Relaxed structures from a DFT study of (benzene)(1,3-cyclohexadiene)ruthenium adsorbed on amorphous HfO2 with 6.7 OH per nm²

They can include metastable forms and reference structures, such as a clean host or a free molecule. Learned potentials proposed many of the starting structures, and made any amorphous part.

A slab (C12H28Hf28O63Ru), relaxed in r2SCAN+rVV10 with the first 49 atoms held:
132
Lattice="11.0452 0 0 -0.3012 10.8186 0 0 0 34" pbc="T T F"
H 3.936 6.808 5
O 4.146 7.473 5.655
H 0.503 1.544 6.021
H 2.618 3.776 6.006
O 1.034 0.885 6.479
O 1.971 3.436 6.627
H 6.892 8.544 6.691
O 1.544 9.102 6.869
O 9.528 8.735 7.066
Hf 3.057 7.979 7.209
H 4.377 10.627 7.22
O 2.018 6.307 7.3
O 4.565 9.685 7.311
O 6.901 8.257 7.61
Hf -0.088 9.996 7.559
O 10.165 4.413 7.75
Hf 2.333 1.742 7.914
O 4.261 1.958 7.916
Hf 1.026 4.792 7.981
H 6.879 6.044 7.958
O 9.872 0.572 8.287
O 6.962 5.309 8.578
O 7.571 2.533 8.751
Hf 8.725 8.243 8.782
O 1.72 0.124 8.932
Hf 5.617 9.168 9.042
O 1.548 3.061 9.13
Hf 8.717 4.309 9.109
O 3.958 7.954 9.117
Hf 5.618 2.347 9.356
O 9.403 6.454 9.389
O 10.53 9.066 9.431
O 5.564 0.263 9.567
Hf 8.797 1.012 9.78
O 7.66 9.826 9.836
O 0.983 5.385 9.872
O 5.046 4.194 9.951
O 6.887 7.56 9.973
O 9.74 2.813 10.215
Hf 6.206 5.764 10.69
O 1.466 8.172 10.661
Hf 0.733 10.249 10.7
Hf -0.152 6.857 10.828
Hf 0.517 3.438 10.92
O 7.726 4.499 10.956
O 4.279 2.079 11.061
O 6.846 1.814 11.203
Hf 3.387 7.977 11.179
O 5.192 9.052 11.168
O 9.961 0.163 11.259
O 0.983 1.479 11.34
O 4.173 6.113 11.33
O 2.794 10.177 11.547
Hf 5.157 0.3 11.635
O 10.296 5.04 11.595
Hf 4.029 4 11.772
O 9.403 8.09 11.795
Hf 7.381 8.696 11.751
O 2.088 3.888 12.157
O 6.731 6.885 12.471
O 6.691 10.459 12.5
Hf 7.484 3.126 12.603
O 5.779 4.248 12.605
O 0.449 9.901 12.729
O 0.393 6.874 12.916
Hf 10.786 1.06 12.987
O -0.073 3.153 13.216
O 3.024 8.114 13.241
O 8.858 1.723 13.252
O 4.429 0.142 13.527
Hf 10.231 5.156 13.58
O 8.284 4.701 13.799
Hf 10.156 8.596 13.753
O 7.939 8.757 13.847
Hf 2.247 10.084 13.76
H 5.797 4.856 13.924
O 3.222 5.209 14.018
O 1.566 1.222 14.069
O 6.56 1.871 14.089
Hf 1.864 3.318 14.148
Hf 7.914 0.138 14.155
O 3.895 2.853 14.254
Hf 7.427 6.68 14.378
Hf 1.941 6.799 14.363
O 9.628 10.518 14.393
O 9.468 6.837 14.626
O 0.766 5.048 14.797
O 5.886 5.289 14.848
O 0.993 8.611 14.863
Hf 4.92 1.334 15.075
H 9.898 3.096 15.498
O 3.109 10.685 15.705
O 6.234 10.716 15.716
Hf 4.181 4.674 15.807
O 6.682 7.595 15.996
H 6.131 9.798 16.024
H 7.51 3.712 16.142
O 2.353 3.561 16.229
O 2.937 6.447 16.184
C 9.495 2.837 16.47
H 2.506 10.752 16.451
O 5.02 2.806 16.597
H 1.642 4.077 16.63
H 6.089 7.08 16.566
C 8.157 3.174 16.828
H -0.007 6.494 16.816
H 3.154 6.94 16.979
H 0.288 2.159 17.342
H 5.722 2.822 17.259
H 8.647 7.025 17.323
C 10.263 2.247 17.524
O 4.949 5.549 17.471
C 10.591 6.14 17.735
H 9.745 0.179 17.812
H 5.678 5.149 17.952
C 9.238 6.434 18.013
Ru 9.497 4.192 18.124
C 7.842 2.821 18.187
H 7.538 0.691 18.298
C 9.672 1.131 18.36
H 1.324 5.09 18.408
H 6.927 3.239 18.619
C 0.29 5.335 18.627
C 8.214 1.448 18.717
C 8.643 5.927 19.193
H 10.27 1.009 19.266
H 7.596 6.121 19.39
H 8.07 1.43 19.8
C 10.752 4.861 19.838
C 9.407 5.159 20.118
H 0.281 4.241 20.512
H 8.938 4.762 21.009

A slab (C12H28Hf28O63Ru), relaxed in r2SCAN+rVV10 with the first 49 atoms held:
132
Lattice="11.0452 0 0 -0.3012 10.8186 0 0 0 34" pbc="T T F"
H 3.936 6.808 5
O 4.146 7.473 5.655
H 0.503 1.544 6.021
H 2.618 3.776 6.006
O 1.034 0.885 6.479
O 1.971 3.436 6.627
H 6.892 8.544 6.691
O 1.544 9.102 6.869
O 9.528 8.735 7.066
Hf 3.057 7.979 7.209
H 4.377 10.627 7.22
O 2.018 6.307 7.3
O 4.565 9.685 7.311
O 6.901 8.257 7.61
Hf -0.088 9.996 7.559
O 10.165 4.413 7.75
Hf 2.333 1.742 7.914
O 4.261 1.958 7.916
Hf 1.026 4.792 7.981
H 6.879 6.044 7.958
O 9.872 0.572 8.287
O 6.962 5.309 8.578
O 7.571 2.533 8.751
Hf 8.725 8.243 8.782
O 1.72 0.124 8.932
Hf 5.617 9.168 9.042
O 1.548 3.061 9.13
Hf 8.717 4.309 9.109
O 3.958 7.954 9.117
Hf 5.618 2.347 9.356
O 9.403 6.454 9.389
O 10.53 9.066 9.431
O 5.564 0.263 9.567
Hf 8.797 1.012 9.78
O 7.66 9.826 9.836
O 0.983 5.385 9.872
O 5.046 4.194 9.951
O 6.887 7.56 9.973
O 9.74 2.813 10.215
Hf 6.206 5.764 10.69
O 1.466 8.172 10.661
Hf 0.733 10.249 10.7
Hf -0.152 6.857 10.828
Hf 0.517 3.438 10.92
O 7.726 4.499 10.956
O 4.279 2.079 11.061
O 6.846 1.814 11.203
Hf 3.387 7.977 11.179
O 5.192 9.052 11.168
O 9.956 0.167 11.262
O 0.982 1.479 11.341
O 4.173 6.113 11.329
O 2.796 10.176 11.546
Hf 5.158 0.302 11.635
O 10.297 5.039 11.597
Hf 7.379 8.694 11.748
Hf 4.027 4.002 11.771
O 9.404 8.092 11.788
O 2.087 3.881 12.16
O 6.732 6.885 12.469
O 6.691 10.458 12.496
Hf 7.481 3.127 12.608
O 5.776 4.244 12.607
O 0.451 9.905 12.725
O 0.391 6.873 12.916
Hf 10.784 1.064 12.987
O -0.073 3.154 13.223
O 3.018 8.112 13.241
O 8.856 1.726 13.276
O 4.425 0.152 13.525
Hf 10.226 5.149 13.583
Hf 10.159 8.587 13.742
O 8.28 4.702 13.795
O 7.94 8.759 13.842
Hf 2.25 10.077 13.753
H 5.798 4.872 13.916
O 3.213 5.21 14.017
O 1.556 1.223 14.082
O 6.552 1.861 14.086
Hf 7.911 0.126 14.152
Hf 1.862 3.328 14.156
O 3.888 2.852 14.264
Hf 7.428 6.688 14.383
Hf 1.932 6.8 14.378
O 9.63 10.511 14.381
O 9.469 6.836 14.619
O 0.764 5.052 14.807
O 5.884 5.313 14.836
O 0.992 8.624 14.858
Hf 4.914 1.335 15.079
O 3.116 10.674 15.705
O 6.231 10.709 15.713
Hf 4.197 4.691 15.804
H 10.183 3.378 15.917
H 7.952 2.258 16.05
O 6.692 7.614 15.996
H 6.128 9.789 16.019
H 0.485 0.364 16.122
O 2.376 3.57 16.241
O 2.959 6.468 16.172
H 2.545 10.657 16.479
O 5.081 2.837 16.582
H 6.115 7.103 16.586
H 1.687 4.094 16.667
C 8.421 2.708 16.917
C 9.653 3.436 16.867
H 9.331 9.774 16.916
H 9.32 5.562 17.044
H 3.154 6.929 16.991
C 0.223 0.36 17.172
H 5.836 2.925 17.174
O 4.934 5.559 17.478
C 9.8 4.749 17.608
C 9.873 10.397 17.618
H 1.746 1.805 17.725
H 10.859 5.021 17.663
H 5.604 5.154 18.033
C 0.942 1.175 18.089
Ru 9.825 1.724 18.178
C 7.885 2.575 18.236
H 7.043 1.921 18.455
C 9.2 4.623 19.014
C 9.486 10.436 18.976
C 8.675 3.219 19.243
H 8.392 5.355 19.156
H 8.634 9.86 19.315
C 0.543 1.241 19.438
H 9.951 4.85 19.775
C 10.465 0.476 19.871
H 1.055 1.897 20.129
H 8.417 2.987 20.274
H 10.121 0.565 20.894

A slab (C12H28Hf28O63Ru), relaxed in r2SCAN+rVV10 with the first 49 atoms held:
132
Lattice="11.0452 0 0 -0.3012 10.8186 0 0 0 34" pbc="T T F"
H 3.936 6.808 5
O 4.146 7.473 5.655
H 0.503 1.544 6.021
H 2.618 3.776 6.006
O 1.034 0.885 6.479
O 1.971 3.436 6.627
H 6.892 8.544 6.691
O 1.544 9.102 6.869
O 9.528 8.735 7.066
Hf 3.057 7.979 7.209
H 4.377 10.627 7.22
O 2.018 6.307 7.3
O 4.565 9.685 7.311
O 6.901 8.257 7.61
Hf -0.088 9.996 7.559
O 10.165 4.413 7.75
Hf 2.333 1.742 7.914
O 4.261 1.958 7.916
Hf 1.026 4.792 7.981
H 6.879 6.044 7.958
O 9.872 0.572 8.287
O 6.962 5.309 8.578
O 7.571 2.533 8.751
Hf 8.725 8.243 8.782
O 1.72 0.124 8.932
Hf 5.617 9.168 9.042
O 1.548 3.061 9.13
Hf 8.717 4.309 9.109
O 3.958 7.954 9.117
Hf 5.618 2.347 9.356
O 9.403 6.454 9.389
O 10.53 9.066 9.431
O 5.564 0.263 9.567
Hf 8.797 1.012 9.78
O 7.66 9.826 9.836
O 0.983 5.385 9.872
O 5.046 4.194 9.951
O 6.887 7.56 9.973
O 9.74 2.813 10.215
Hf 6.206 5.764 10.69
O 1.466 8.172 10.661
Hf 0.733 10.249 10.7
Hf -0.152 6.857 10.828
Hf 0.517 3.438 10.92
O 7.726 4.499 10.956
O 4.279 2.079 11.061
O 6.846 1.814 11.203
Hf 3.387 7.977 11.179
O 5.192 9.052 11.168
O 9.954 0.165 11.267
O 0.979 1.477 11.34
O 4.173 6.112 11.328
O 2.797 10.179 11.549
Hf 5.151 0.299 11.636
O 10.303 5.038 11.6
Hf 7.386 8.696 11.742
Hf 4.024 4.004 11.768
O 9.41 8.09 11.792
O 2.087 3.866 12.164
O 6.733 6.888 12.465
O 6.691 10.458 12.483
Hf 7.486 3.129 12.597
O 5.773 4.239 12.607
O 0.453 9.906 12.73
O 0.396 6.87 12.921
Hf 10.792 1.065 12.994
O -0.07 3.155 13.236
O 3.021 8.11 13.241
O 8.861 1.729 13.27
O 4.436 0.148 13.533
Hf 10.232 5.152 13.589
O 8.278 4.716 13.768
Hf 10.167 8.594 13.754
O 7.946 8.764 13.833
Hf 2.252 10.085 13.763
H 5.794 4.882 13.905
O 3.208 5.193 14.014
Hf 7.914 0.124 14.135
O 1.569 1.223 14.079
O 6.565 1.862 14.085
Hf 1.863 3.33 14.17
O 3.895 2.848 14.298
Hf 7.43 6.7 14.375
Hf 1.942 6.796 14.379
O 9.632 10.521 14.403
O 9.469 6.841 14.622
O 0.759 5.05 14.827
O 5.881 5.325 14.825
O 1 8.621 14.862
Hf 4.932 1.333 15.091
H 7.82 2.933 15.745
O 3.124 10.683 15.714
O 6.26 10.708 15.714
Hf 4.21 4.667 15.807
O 6.663 7.641 15.97
H 6.167 9.783 16.014
O 2.994 6.468 16.162
O 2.383 3.574 16.257
H 9.833 1.581 16.405
C 8.53 3.323 16.463
H 2.531 10.722 16.468
O 5.159 2.841 16.565
H 6.073 7.148 16.561
H 1.703 4.12 16.671
C 9.662 2.565 16.831
H 7.411 5.168 16.759
C 8.292 4.604 17.035
H 3.187 6.921 16.986
H 5.859 2.881 17.236
O 4.936 5.513 17.497
C 10.526 3.053 17.846
C 9.203 5.114 17.989
H 5.564 5.064 18.071
H 0.319 2.453 18.177
H 6.512 1.063 18.276
C 10.323 4.351 18.388
H 9.012 6.076 18.448
Ru 8.481 3.121 18.676
C 6.808 1.762 19.058
H 4.867 2.717 19.155
H -0.06 4.725 19.159
H 8.523 0.461 19.645
C 7.983 1.39 19.792
C 5.663 2.401 19.834
H 5.799 4.531 20.256
H 5.215 1.645 20.492
C 7.697 3.62 20.623
C 8.452 2.402 20.676
C 6.183 3.586 20.653
H 8.143 4.479 21.122
H 9.379 2.292 21.227
H 5.829 3.532 21.691
